Relaxed surfaces of RbP6Ga5Sn (P3m1)

Miller indices refer to the conventional cell with roughly a = 3.9 Å, c = 22.6 Å. A slab's termination, or an adsorbate's site, needn't be the most stable one. Unless it was free, the lattice is the bulk crystal's, which may come from another functional.

A (0001) slab (10 Ga, 12 P, 2 Rb and 2 Sn atoms), relaxed in r2SCAN with the first 16 atoms held:
26
Lattice="3.8757 0 0 0 6.7129 0 0 0 38.4488" pbc="T T F"
P 1.938 1.119 13.569
P 0 4.475 13.569
Ga 0 0 14.318
Ga 1.938 3.356 14.318
P 0 0 16.711
P 1.938 3.356 16.711
Ga 0 2.238 17.465
Ga 1.938 5.594 17.465
P 0 2.238 19.857
P 1.938 5.594 19.857
Ga 1.938 1.119 20.61
Ga 0 4.475 20.61
P 1.938 1.119 23.003
P 0 4.475 23.003
Ga 0 0 23.763
Ga 1.938 3.356 23.763
Rb 0 6.635 8.092
P 0 2.251 10.297
P 1.938 5.58 10.38
Ga 1.938 1.145 11.179
Ga 0 4.448 11.18
Sn 1.938 3.326 26.432
Sn 0 0.024 26.472
P 1.938 1.115 27.722
P 0 4.473 27.655
Rb 1.938 3.432 30.187

A (11-20) slab (30 Ga, 36 P, 6 Rb and 6 Sn atoms), relaxed in r2SCAN:
78
Lattice="6.7129 0 0 0 22.5488 0 0 0 25.5892" pbc="T T F"
Rb 6.404 0.557 7.004
P 4.374 14.98 7.735
P 4.456 5.729 7.791
P 6.676 8.791 7.799
P 2.167 11.906 7.789
P 4.513 19.828 7.816
P 2.308 2.486 7.892
Sn 6.504 18.456 8.148
Ga 6.501 6.567 8.448
Ga 1.989 9.682 8.426
Ga 4.206 12.771 8.406
Ga 4.245 3.534 8.487
Ga 6.33 15.84 8.521
Sn 3.492 18.495 9.703
Rb 3.363 22.426 9.651
Ga 5.681 9.474 9.839
Ga 1.2 12.607 9.833
Ga 3.448 15.809 9.774
P 1.22 19.686 9.829
P 5.682 2.337 9.868
Ga 1.209 3.165 9.875
P 1.222 5.553 9.945
Ga 3.443 6.348 9.852
P 3.444 8.715 9.941
P 5.672 11.844 9.935
P 1.214 14.979 9.946
Rb 0.041 22.37 11.715
P 2.318 2.305 11.827
P 4.554 5.55 11.798
P 0.069 8.708 11.807
P 2.294 11.865 11.811
P 4.526 15.025 11.775
Sn 0.087 18.465 11.808
P 4.535 19.649 11.785
Ga 4.539 3.154 11.858
Ga 0.076 6.322 11.88
Ga 2.302 9.486 11.878
Ga 4.529 12.643 11.864
Ga 0.062 15.786 11.874
Ga 1.183 3.154 13.731
Ga 3.432 6.322 13.709
Ga 5.658 9.486 13.711
Ga 1.173 12.643 13.725
Ga 3.419 15.786 13.715
P 5.674 2.305 13.763
P 1.198 5.55 13.791
P 3.425 8.708 13.782
P 5.65 11.865 13.778
P 1.169 15.025 13.814
Sn 3.444 18.465 13.781
P 1.179 19.649 13.804
Rb 3.397 22.37 13.874
P 4.578 5.553 15.644
P 0.088 8.715 15.648
P 4.571 14.979 15.644
P 2.325 2.337 15.721
Ga 4.565 3.165 15.714
Ga 0.087 6.348 15.737
P 2.316 11.844 15.654
Ga 2.324 9.474 15.75
Ga 4.556 12.607 15.756
Ga 0.091 15.809 15.815
P 4.577 19.686 15.76
Sn 0.136 18.495 15.886
Rb 0.007 22.426 15.938
Ga 0.889 3.534 17.103
Ga 3.145 6.567 17.142
Ga 2.974 15.84 17.069
Ga 5.345 9.682 17.163
Ga 0.85 12.771 17.183
Sn 3.148 18.456 17.441
P 5.665 2.486 17.697
P 1.1 5.729 17.798
P 3.319 8.791 17.79
P 5.523 11.906 17.8
P 1.157 19.828 17.773
P 1.017 14.98 17.854
Rb 3.048 0.557 18.585

A (0001) slab (5 Ga, 6 P, 1 Rb and 1 Sn atoms), relaxed in r2SCAN with the first 7 atoms held:
13
Lattice="3.8757 0 0 -1.9378 3.3564 0 0 0 35.6332" pbc="T T F"
P 1.938 1.119 13.569
Ga 0 0 14.318
P 0 0 16.711
Ga 0 2.238 17.465
P 0 2.238 19.857
Ga 1.938 1.119 20.61
P 1.938 1.119 23.003
Rb 0 0 8.012
P 0 2.238 10.356
Ga 1.938 1.119 11.206
Ga 0 0 23.775
Sn 0 0 26.45
P 1.938 1.119 27.602

A (0 1 -1 10) slab (30 Ga, 36 P, 6 Rb and 6 Sn atoms), relaxed in r2SCAN with the first 26 atoms held:
78
Lattice="3.8757 0 0 0 40.4353 0 0 0 26.1347" pbc="T T F"
Sn 0 15.889 11.693
P 0 18.435 11.916
P 0 10.253 12.058
Ga 1.938 11.606 12.05
Rb 0 23.72 12.075
P 0 4.784 12.173
Ga 1.938 6.133 12.172
Ga 1.938 0.664 12.287
P 0 39.75 12.289
P 0 34.283 12.402
Ga 1.938 35.629 12.404
Ga 1.938 30.168 12.508
P 0 28.779 12.57
Sn 1.938 18.675 13.565
P 1.938 21.221 13.788
P 1.938 13.039 13.929
Ga 0 14.392 13.922
Rb 1.938 26.506 13.946
P 1.938 7.57 14.045
Ga 0 8.919 14.044
P 1.938 2.101 14.161
Ga 0 3.45 14.159
P 1.938 37.069 14.273
Ga 0 38.416 14.275
P 1.938 31.565 14.441
Ga 0 32.954 14.38
Rb 0 15.731 7.408
Sn 0 10.105 7.63
P 0 12.656 8.149
P 0 4.602 8.178
P 0 39.552 8.272
P 0 34.089 8.376
P 0 28.658 8.452
Ga 1.938 0.247 8.849
Ga 1.938 5.732 8.782
P 0 23.06 8.755
Ga 1.938 29.788 9.037
Ga 1.938 35.218 8.956
Ga 1.938 24.272 9.139
Sn 1.938 12.959 9.765
Rb 1.938 20.56 9.753
Ga 0 8.914 10.057
P 1.938 15.573 10.065
Ga 0 3.388 10.22
P 1.938 7.536 10.243
P 1.938 2.037 10.335
Ga 0 38.352 10.33
Ga 0 32.901 10.447
P 1.938 37.007 10.447
Ga 0 27.468 10.522
P 1.938 26.046 10.641
P 1.938 31.547 10.551
Sn 0 21.51 15.431
P 0 24.015 15.724
P 0 15.847 15.797
Ga 1.938 17.196 15.838
P 0 10.377 15.931
P 0 4.91 16.039
Ga 1.938 11.727 15.951
Ga 1.938 6.269 16.055
Rb 0 29.503 16.103
Ga 1.938 0.802 16.178
Ga 1.938 35.671 16.173
P 0 39.872 16.156
P 0 34.297 16.353
Ga 0 19.534 17.208
Sn 1.938 24.758 17.234
Ga 0 14.11 17.355
Ga 0 8.644 17.485
P 1.938 27.107 17.534
Ga 0 3.18 17.589
Ga 0 38.138 17.692
P 1.938 18.435 17.873
P 1.938 13.01 17.967
P 1.938 7.53 18.085
P 1.938 2.065 18.201
P 1.938 37.026 18.26
Rb 1.938 33.792 18.954

A (0 1 -1 10) slab (30 Ga, 36 P, 6 Rb and 6 Sn atoms), relaxed in r2SCAN with the first 26 atoms held:
78
Lattice="3.8757 0 0 0 40.4353 0 0 0 26.1347" pbc="T T F"
Sn 0 15.889 11.693
P 0 18.435 11.916
P 0 10.253 12.058
Ga 1.938 11.606 12.05
Rb 0 23.72 12.075
P 0 4.784 12.173
Ga 1.938 6.133 12.172
Ga 1.938 0.664 12.287
P 0 39.75 12.289
P 0 34.283 12.402
Ga 1.938 35.629 12.404
Ga 1.938 30.168 12.508
P 0 28.779 12.57
Sn 1.938 18.675 13.565
P 1.938 21.221 13.788
P 1.938 13.039 13.929
Ga 0 14.392 13.922
Rb 1.938 26.506 13.946
P 1.938 7.57 14.045
Ga 0 8.919 14.044
P 1.938 2.101 14.161
Ga 0 3.45 14.159
P 1.938 37.069 14.273
Ga 0 38.416 14.275
P 1.938 31.565 14.441
Ga 0 32.954 14.38
Rb 0 15.725 7.412
Sn 0 10.102 7.619
P 0 12.652 8.147
P 0 4.601 8.179
P 0 39.552 8.271
P 0 34.094 8.372
P 0 28.684 8.469
P 0 23.068 8.746
Ga 1.938 0.248 8.849
Ga 1.938 5.733 8.786
Ga 1.938 29.804 9.046
Ga 1.938 35.224 8.953
Ga 1.938 24.279 9.128
Sn 1.938 12.956 9.759
Rb 1.938 20.554 9.777
Ga 0 8.916 10.055
P 1.938 15.575 10.069
Ga 0 3.39 10.22
P 1.938 7.535 10.247
P 1.938 2.037 10.336
Ga 0 38.354 10.33
Ga 0 32.908 10.442
P 1.938 37.009 10.448
Ga 0 27.459 10.521
P 1.938 26.053 10.633
P 1.938 31.561 10.56
Sn 0 21.534 15.426
P 0 24.037 15.707
P 0 15.85 15.798
Ga 1.938 17.2 15.841
P 0 10.378 15.931
P 0 4.91 16.039
Ga 1.938 11.729 15.951
Ga 1.938 6.271 16.056
Rb 0 29.505 16.102
Ga 1.938 0.803 16.178
Ga 1.938 35.67 16.172
P 0 39.87 16.157
P 0 34.294 16.353
Ga 0 19.556 17.203
Sn 1.938 24.678 17.283
Ga 0 14.114 17.355
Ga 0 8.646 17.485
P 1.938 27.075 17.474
Ga 0 3.181 17.588
Ga 0 38.133 17.688
P 1.938 18.452 17.866
P 1.938 13.012 17.967
P 1.938 7.53 18.086
P 1.938 2.064 18.201
P 1.938 37.019 18.258
Rb 1.938 33.79 18.96

A (11-21) slab (30 Ga, 36 P, 6 Rb and 6 Sn atoms), relaxed in r2SCAN with the first 30 atoms held:
78
Lattice="6.7129 0 0 3.3564 22.6319 0 0 0 27.2803" pbc="T T F"
P 5.594 1.906 11.537
Ga 1.119 2.728 11.607
P 1.119 5.103 11.811
Ga 3.356 5.849 11.876
P 3.356 8.233 12.08
Ga 5.594 8.984 12.145
P 5.594 11.368 12.35
Ga 7.832 12.118 12.414
P 7.832 14.502 12.619
Ga 3.356 15.26 12.684
Sn 3.356 17.935 12.914
P 7.832 19.165 13.02
Rb 3.356 21.97 13.261
P 2.238 1.74 13.467
Ga 4.475 2.562 13.538
P 4.475 4.937 13.742
Ga 6.713 5.683 13.806
P 6.713 8.067 14.011
Ga 2.238 8.818 14.076
P 2.238 11.202 14.281
Ga 4.475 11.952 14.345
P 4.475 14.336 14.55
Ga 6.713 15.094 14.615
Sn 6.713 17.769 14.845
P 4.475 18.999 14.951
Rb 6.713 21.804 15.192
P 5.594 1.574 15.398
Ga 1.119 2.397 15.469
P 1.119 4.771 15.673
Ga 3.356 5.517 15.737
P 3.204 8.531 8.051
P 1.421 4.651 8.27
P 5.44 11.694 8.344
Ga 3.092 6.266 8.537
P 7.641 14.839 8.593
Rb 3.373 22.123 8.554
Ga 5.261 9.413 8.728
Ga 7.48 12.578 9.009
Sn 3.242 18.345 9.001
P 7.803 19.633 9.094
P 2.08 2.731 9.33
Ga 2.885 15.747 9.4
P 4.657 5.329 9.909
Ga 6.903 5.95 9.904
P 6.763 8.311 10.117
Ga 4.202 3.122 10.176
Ga 2.259 9.144 10.165
P 2.253 11.491 10.422
Ga 4.488 12.29 10.44
P 4.488 14.647 10.696
Ga 6.729 15.49 10.703
Sn 6.757 18.196 10.847
Rb 6.626 22.099 11.004
P 4.459 19.334 11.056
P 3.386 7.885 15.899
Ga 5.612 8.674 16.043
P 5.623 11.03 16.188
Ga 7.865 11.793 16.324
P 7.87 14.156 16.457
Ga 3.396 14.98 16.609
Sn 3.416 17.659 16.92
P 7.83 18.83 16.916
Ga 6.375 5.695 17.246
P 2.386 1.43 17.306
Rb 3.298 21.43 17.259
Ga 4.599 2.487 17.388
Ga 1.945 8.761 17.482
P 4.336 4.781 17.745
Ga 4.156 11.859 17.777
Ga 6.275 14.965 17.929
P 6.613 7.851 18.027
P 2.123 10.914 18.302
P 4.31 14.007 18.593
Ga 0.7 1.858 18.673
Sn 6.534 17.487 18.658
P 4.435 18.771 18.925
P 5.45 1.463 19.418
Rb 6.764 21.25 19.793
